Relaxed structures from a DFT study of the gas-phase reaction Si(OCH3)3(CH2CH2CH3) + SiH3OH → Si(OCH3)2(OSiH3)(CH2CH2CH3) + CH3OH; second reactant: a molecular model of a lone silanol, in its smallest model, surface modeled: silica

They can include metastable forms and fragments. Learned potentials proposed many of the starting structures.

A free molecule (5 C, 16 H, 3 O and 2 Si atoms, singlet), relaxed in ωB97X-D3(BJ):
26
pbc="F F F"
C -2.615 0.278 -0.854
H -3.688 0.127 -0.658
H -2.499 0.481 -1.932
H -2.097 -0.67 -0.637
C -2.056 1.43 -0.018
H -2.201 1.209 1.053
H -2.641 2.343 -0.22
C -0.567 1.713 -0.277
H -0.396 1.938 -1.345
H -0.248 2.616 0.272
Si 0.58 0.355 0.242
O 2.092 0.981 0.218
C 3.219 0.213 0.611
H 3.157 -0.065 1.676
H 3.306 -0.71 0.013
H 4.124 0.82 0.457
O 0.513 -0.999 -0.694
C 0.777 -0.971 -2.085
H 0.918 -2.005 -2.436
H -0.068 -0.527 -2.639
H 1.69 -0.394 -2.314
O 0.205 -0.2 1.732
Si -0.267 -1.662 2.313
H -0.55 -1.499 3.761
H 0.808 -2.671 2.137
H -1.498 -2.13 1.625

The reactants' complex (6 C, 20 H, 4 O and 2 Si atoms, singlet), relaxed in ωB97X-D3(BJ):
32
pbc="F F F"
C -2.926 0.501 -1.267
H -3.99 0.686 -1.051
H -2.861 0.072 -2.282
H -2.565 -0.26 -0.558
C -2.11 1.79 -1.167
H -2.544 2.549 -1.84
H -2.204 2.2 -0.147
C -0.621 1.606 -1.507
H -0.106 2.582 -1.523
H -0.506 1.199 -2.528
Si 0.322 0.528 -0.332
O -0.076 -1.061 -0.344
C 0.035 -1.867 -1.505
H 0.995 -1.701 -2.025
H -0.019 -2.923 -1.199
H -0.791 -1.66 -2.206
O 0.006 0.892 1.247
C 0.35 2.155 1.802
H 1.405 2.407 1.601
H 0.197 2.108 2.889
H -0.289 2.953 1.388
O 1.907 0.746 -0.675
C 2.92 0.021 0.015
H 3.888 0.506 -0.182
H 2.966 -1.022 -0.336
H 2.741 0.008 1.104
O 0.699 -1.395 2.756
H 0.35 -0.642 2.249
Si 0.694 -2.876 2.049
H 1.085 -3.833 3.116
H 1.686 -2.998 0.943
H -0.638 -3.273 1.516
